Relaxed structures: P63/mmc Ti3Al(10-10) on Fm-3m ZrN(100)

4 cells of Ti3Al(10-10) on 10 of ZrN(100), with [0001] along [001]; the film is strained by −0.3% and −0.9% in the plane and +0.6% along its normal. The learned potential PET-MAD placed the film on the substrate, for up to three pairs of terminations. DFT then relaxed up to 6 Å on each side of the interface, with the rest of the substrate held and the rest of the film rigid, and the same atoms of each slab alone.

The interface (24 Al, 60 N, 72 Ti and 60 Zr atoms), relaxed in r2SCAN+rVV10:
216
Lattice="3.2387 3.2387 0 -16.1933 16.1933 0 0 0 40.32" pbc="T T F"
N 0.004 0.001 6.75
N -3.234 3.24 6.75
N 0.004 3.24 6.75
N -6.473 6.478 6.75
N -3.234 6.478 6.75
N -9.712 9.717 6.75
N -6.473 9.717 6.75
N -12.95 12.956 6.75
N -9.712 12.956 6.75
N -12.95 16.194 6.75
Zr -1.618 1.62 6.954
Zr 1.621 1.62 6.954
Zr -4.856 4.858 6.954
Zr -1.618 4.858 6.954
Zr -8.095 8.097 6.954
Zr -4.856 8.097 6.954
Zr -11.334 11.336 6.954
Zr -8.095 11.336 6.954
Zr -14.572 14.574 6.954
Zr -11.334 14.574 6.954
N -1.617 1.619 9.105
N 1.621 1.619 9.105
Zr -0.001 3.237 9.138
Zr 3.238 3.238 9.138
N -4.856 4.857 9.105
N -1.617 4.857 9.105
Zr -3.239 6.476 9.138
Zr 0 6.476 9.138
N -8.095 8.096 9.105
N -4.856 8.096 9.105
Zr -6.478 9.715 9.138
Zr -3.239 9.715 9.138
N -11.333 11.335 9.105
N -8.095 11.335 9.105
Zr -9.716 12.953 9.138
Zr -6.478 12.954 9.138
N -14.572 14.573 9.105
N -11.333 14.573 9.105
Zr -12.955 16.192 9.138
Zr -9.716 16.192 9.138
N 0 0 11.415
Zr -1.619 1.619 11.415
Zr 1.619 1.619 11.415
N -3.239 3.239 11.415
N 0 3.239 11.415
Zr -4.858 4.858 11.415
Zr -1.619 4.858 11.415
N -6.477 6.477 11.415
N -3.239 6.477 11.415
Zr -8.097 8.097 11.415
Zr -4.858 8.097 11.415
N -9.716 9.716 11.415
N -6.477 9.716 11.415
Zr -11.335 11.335 11.415
Zr -8.097 11.335 11.415
N -12.955 12.955 11.415
N -9.716 12.955 11.415
Zr -14.574 14.574 11.415
Zr -11.335 14.574 11.415
N -12.955 16.193 11.415
Zr 0 0 13.705
N -1.619 1.619 13.705
N 1.619 1.619 13.705
Zr -3.239 3.239 13.705
Zr 0 3.239 13.705
N -4.858 4.858 13.705
N -1.619 4.858 13.705
Zr -6.477 6.477 13.705
Zr -3.239 6.477 13.705
N -8.097 8.097 13.705
N -4.858 8.097 13.705
Zr -9.716 9.716 13.705
Zr -6.477 9.716 13.705
N -11.335 11.335 13.705
N -8.097 11.335 13.705
Zr -12.955 12.955 13.705
Zr -9.716 12.955 13.705
N -14.574 14.574 13.705
N -11.335 14.574 13.705
Zr -12.955 16.193 13.705
Zr -11.335 11.335 15.946
N 0.007 3.232 16.012
N -6.485 6.486 16.036
N -3.245 6.484 16.012
Zr -8.112 8.112 15.964
Zr -4.878 8.117 16.035
N -9.724 9.724 16.029
Zr -8.098 11.337 16.014
N -12.946 12.946 16.029
N -9.716 12.955 16.018
Zr -14.558 14.558 15.964
Zr -11.333 14.572 16.014
N -16.185 16.185 16.036
Zr -14.554 17.793 16.035
Zr -1.625 1.625 16.086
N -3.239 3.239 16.102
Zr -4.852 4.853 16.086
Zr -1.619 4.858 16.061
N -6.487 9.726 16.052
N -12.944 16.183 16.052
N -8.149 8.149 18.093
N -11.335 11.336 18.099
N -14.521 14.522 18.093
N -1.563 1.564 18.294
Zr 0.055 3.184 18.273
N -4.914 4.914 18.294
Zr -3.293 6.532 18.273
N -4.9 8.139 18.26
N -8.14 11.379 18.266
Zr -9.716 12.955 18.261
N -11.292 14.531 18.265
N -14.532 17.77 18.26
Zr -6.58 6.58 18.366
Zr -9.731 9.731 18.39
Zr -6.539 9.778 18.429
Zr -12.939 12.94 18.39
Zr -16.09 16.091 18.366
Zr -12.893 16.132 18.428
N -1.619 4.858 18.508
Zr -3.239 3.239 18.617
Ti 1.472 1.767 20.366
Ti -4.71 7.949 20.366
Ti -8.354 11.593 20.388
Ti -11.078 14.317 20.388
Ti -1.364 1.364 20.484
Ti -5.113 5.113 20.484
Ti -0.836 4.075 20.577
Ti -2.402 5.641 20.577
Al -11.335 11.336 20.711
Ti -6.551 9.79 21.202
Ti -12.88 16.119 21.201
Al -7.155 7.155 21.27
Ti -9.362 9.363 21.325
Ti -13.308 13.309 21.324
Al -15.515 15.515 21.27
Al -3.238 3.239 21.425
Ti -9.716 12.955 22.595
Al 0.37 2.87 22.795
Al -3.607 6.847 22.795
Ti -1.619 4.858 23.049
Ti -5.57 8.809 22.993
Ti -13.861 17.1 22.992
Al -7.774 11.013 23.055
Al -11.658 14.897 23.055
Ti -8.31 8.309 23.635
Ti -14.36 14.362 23.636
Ti -0.266 0.266 23.718
Ti -2.213 2.215 23.704
Ti -4.263 4.263 23.703
Ti -6.211 6.213 23.719
Ti -10.341 10.342 23.708
Ti -12.33 12.329 23.707
Ti 1.401 1.835 25.409
Ti -0.589 3.831 25.412
Ti -2.647 5.883 25.409
Ti -4.637 7.88 25.412
Ti -6.696 9.931 25.409
Ti -8.686 11.928 25.412
Ti -10.744 13.98 25.409
Ti -12.734 15.976 25.412
Al -1.213 1.214 26.229
Al -5.261 5.263 26.229
Al -9.309 9.311 26.229
Al -13.358 13.36 26.229
Ti -3.238 3.24 26.284
Ti -7.286 7.288 26.284
Ti -11.334 11.336 26.284
Ti -15.383 15.385 26.284
Ti 0.407 2.833 27.85
Ti -3.642 6.881 27.85
Ti -7.69 10.93 27.85
Ti -11.738 14.978 27.85
Al -1.617 4.856 27.902
Al -5.666 8.905 27.902
Al -9.714 12.953 27.902
Al -13.762 17.002 27.902
Ti -0.186 0.192 28.724
Ti -4.234 4.241 28.724
Ti 0.996 5.477 28.72
Ti -8.282 8.289 28.724
Ti -3.052 9.525 28.72
Ti -12.331 12.337 28.724
Ti -7.101 13.574 28.72
Ti -11.149 17.622 28.72
Ti 1.432 1.806 30.418
Ti -0.615 3.853 30.414
Ti -2.616 5.855 30.418
Ti -4.664 7.902 30.414
Ti -6.664 9.903 30.418
Ti -8.712 11.95 30.414
Ti -10.713 13.951 30.418
Ti -12.76 15.998 30.414
Al -3.236 3.236 31.189
Al -7.285 7.285 31.189
Al -11.333 11.333 31.189
Al -15.381 15.381 31.189
Ti -1.209 1.214 31.297
Ti -5.258 5.262 31.297
Ti -9.306 9.31 31.297
Ti -13.354 13.358 31.297
Ti -1.617 4.855 32.792
Ti -5.666 8.903 32.792
Ti -9.714 12.952 32.792
Ti -13.762 17 32.792
Al 0.407 2.832 32.925
Al -3.642 6.88 32.925
Al -7.69 10.928 32.925
Al -11.738 14.977 32.925
Ti 3.087 3.389 33.599
Ti 0.966 5.509 33.601
Ti -0.962 7.438 33.599
Ti -3.082 9.558 33.601
Ti -5.01 11.486 33.599
Ti -7.13 13.606 33.601
Ti -9.058 15.534 33.599
Ti -11.179 17.654 33.601

The strained slab of P63/mmc Ti3Al(10-10) alone (24 Al and 72 Ti atoms), relaxed in r2SCAN+rVV10:
96
Lattice="3.2387 3.2387 0 -16.1933 16.1933 0 0 0 26.88" pbc="T T F"
Ti 1.363 1.881 6.884
Ti -0.549 3.794 6.885
Ti -2.685 5.93 6.885
Ti -4.598 7.842 6.885
Ti -6.733 9.978 6.885
Ti -8.646 11.89 6.885
Ti -10.782 14.026 6.885
Ti -12.694 15.939 6.884
Al -3.237 3.243 7.538
Al -7.285 7.291 7.538
Al -11.333 11.339 7.538
Al -15.382 15.388 7.538
Ti -1.213 1.218 7.733
Ti -5.261 5.267 7.733
Ti -9.31 9.315 7.733
Ti -13.358 13.363 7.733
Ti -1.617 4.862 9.172
Ti -5.665 8.91 9.172
Ti -9.713 12.959 9.172
Ti -13.762 17.007 9.172
Al 0.407 2.838 9.297
Al -3.641 6.886 9.298
Al -7.69 10.934 9.298
Al -11.738 14.983 9.298
Ti -0.219 0.224 10.094
Ti -2.206 2.212 10.094
Ti -4.267 4.273 10.094
Ti -6.254 6.261 10.094
Ti -8.316 8.321 10.094
Ti -10.303 10.309 10.094
Ti -12.364 12.369 10.094
Ti -14.351 14.357 10.094
Ti 1.403 1.839 11.785
Ti -0.587 3.836 11.788
Ti -2.645 5.887 11.785
Ti -4.636 7.884 11.788
Ti -6.694 9.935 11.785
Ti -8.684 11.932 11.788
Ti -10.742 13.984 11.785
Ti -12.732 15.981 11.788
Al -1.211 1.219 12.606
Al -5.259 5.267 12.606
Al -9.307 9.315 12.606
Al -13.356 13.364 12.606
Ti -3.236 3.244 12.66
Ti -7.284 7.292 12.66
Ti -11.332 11.34 12.66
Ti -15.381 15.389 12.66
Ti 0.409 2.837 14.226
Ti -3.64 6.886 14.226
Ti -7.688 10.934 14.226
Ti -11.736 14.982 14.226
Al -1.615 4.861 14.279
Al -5.664 8.909 14.279
Al -9.712 12.957 14.279
Al -13.76 17.006 14.279
Ti -0.184 0.197 15.1
Ti -2.241 2.243 15.097
Ti -4.232 4.245 15.1
Ti -6.289 6.291 15.097
Ti -8.281 8.293 15.1
Ti -10.338 10.339 15.097
Ti -12.329 12.341 15.1
Ti -14.386 14.387 15.097
Ti 1.434 1.811 16.794
Ti -0.613 3.857 16.791
Ti -2.614 5.859 16.794
Ti -4.662 7.906 16.791
Ti -6.663 9.907 16.794
Ti -8.71 11.954 16.791
Ti -10.711 13.956 16.794
Ti -12.758 16.002 16.791
Al -3.235 3.24 17.565
Al -7.283 7.289 17.565
Al -11.331 11.337 17.565
Al -15.38 15.385 17.565
Ti -1.208 1.218 17.674
Ti -5.256 5.266 17.674
Ti -9.304 9.314 17.674
Ti -13.352 13.363 17.674
Ti -1.615 4.859 19.168
Ti -5.664 8.908 19.168
Ti -9.712 12.956 19.168
Ti -13.761 17.004 19.168
Al 0.409 2.836 19.302
Al -3.64 6.884 19.302
Al -7.688 10.932 19.302
Al -11.736 14.981 19.302
Ti -0.15 0.155 19.976
Ti -2.271 2.275 19.977
Ti -4.199 4.203 19.976
Ti -6.319 6.323 19.977
Ti -8.247 8.251 19.976
Ti -10.367 10.371 19.977
Ti -12.295 12.3 19.976
Ti -14.416 14.42 19.977

The strained slab of P63/mmc Ti3Al(10-10) alone (24 Al and 72 Ti atoms), relaxed in r2SCAN+rVV10:
96
Lattice="3.2387 3.2387 0 -16.1933 16.1933 0 0 0 26.88" pbc="T T F"
Ti -0.039 0.046 6.728
Ti -4.087 4.094 6.729
Ti -8.136 8.143 6.729
Ti -12.184 12.191 6.729
Al -2.064 2.072 6.818
Al -6.112 6.12 6.818
Al -10.16 10.168 6.818
Al -14.209 14.217 6.818
Ti 0.578 2.669 7.628
Ti -1.464 4.712 7.626
Ti -3.471 6.717 7.628
Ti -5.513 8.76 7.626
Ti -7.519 10.766 7.628
Ti -9.561 12.808 7.626
Ti -11.567 14.814 7.628
Ti -13.609 16.857 7.626
Ti -1.053 1.061 9.308
Ti -3.075 3.084 9.307
Ti -5.101 5.109 9.308
Ti -7.123 7.132 9.307
Ti -9.15 9.158 9.308
Ti -11.171 11.181 9.307
Ti -13.198 13.206 9.308
Ti -15.22 15.229 9.307
Al -0.445 3.692 10.082
Al -4.493 7.74 10.082
Al -8.541 11.789 10.082
Al -12.589 15.837 10.082
Ti 1.579 1.668 10.185
Ti -2.469 5.717 10.185
Ti -6.518 9.765 10.185
Ti -10.566 13.813 10.185
Ti -2.063 2.072 11.727
Ti -6.111 6.12 11.727
Ti -10.16 10.169 11.727
Ti -14.208 14.217 11.727
Al -0.039 0.047 11.779
Al -4.087 4.095 11.779
Al -8.135 8.144 11.779
Al -12.184 12.192 11.779
Ti 0.583 2.67 12.601
Ti -1.474 4.716 12.597
Ti -3.465 6.718 12.601
Ti -5.522 8.764 12.597
Ti -7.514 10.767 12.601
Ti -9.571 12.813 12.597
Ti -11.562 14.815 12.601
Ti -13.619 16.861 12.597
Ti -1.035 1.046 14.291
Ti -3.093 3.098 14.288
Ti -5.083 5.095 14.291
Ti -7.141 7.146 14.288
Ti -9.131 9.143 14.291
Ti -11.189 11.194 14.288
Ti -13.18 13.191 14.291
Ti -15.238 15.243 14.288
Al 1.58 1.668 15.108
Al -2.468 5.716 15.108
Al -6.516 9.764 15.108
Al -10.565 13.813 15.108
Ti -0.445 3.693 15.163
Ti -4.493 7.741 15.163
Ti -8.541 11.79 15.163
Ti -12.589 15.838 15.163
Ti -0.039 0.048 16.719
Ti -4.087 4.097 16.719
Ti -8.135 8.145 16.719
Ti -12.184 12.193 16.719
Al -2.066 2.07 16.765
Al -6.114 6.119 16.765
Al -10.163 10.167 16.765
Al -14.211 14.215 16.765
Ti 0.569 2.68 17.604
Ti -1.459 4.706 17.608
Ti -3.48 6.728 17.604
Ti -5.508 8.755 17.608
Ti -7.528 10.776 17.604
Ti -9.556 12.803 17.608
Ti -11.576 14.825 17.604
Ti -13.604 16.851 17.608
Ti -1.054 1.071 19.235
Ti -3.053 3.065 19.241
Ti -5.103 5.119 19.235
Ti -7.101 7.113 19.241
Ti -9.151 9.167 19.235
Ti -11.149 11.162 19.241
Ti -13.199 13.216 19.235
Ti -15.198 15.21 19.241
Ti 1.581 1.669 20.126
Al -0.44 3.692 20.061
Ti -2.467 5.717 20.126
Al -4.488 7.74 20.061
Ti -6.515 9.766 20.126
Al -8.536 11.789 20.061
Ti -10.564 13.814 20.126
Al -12.585 15.837 20.061
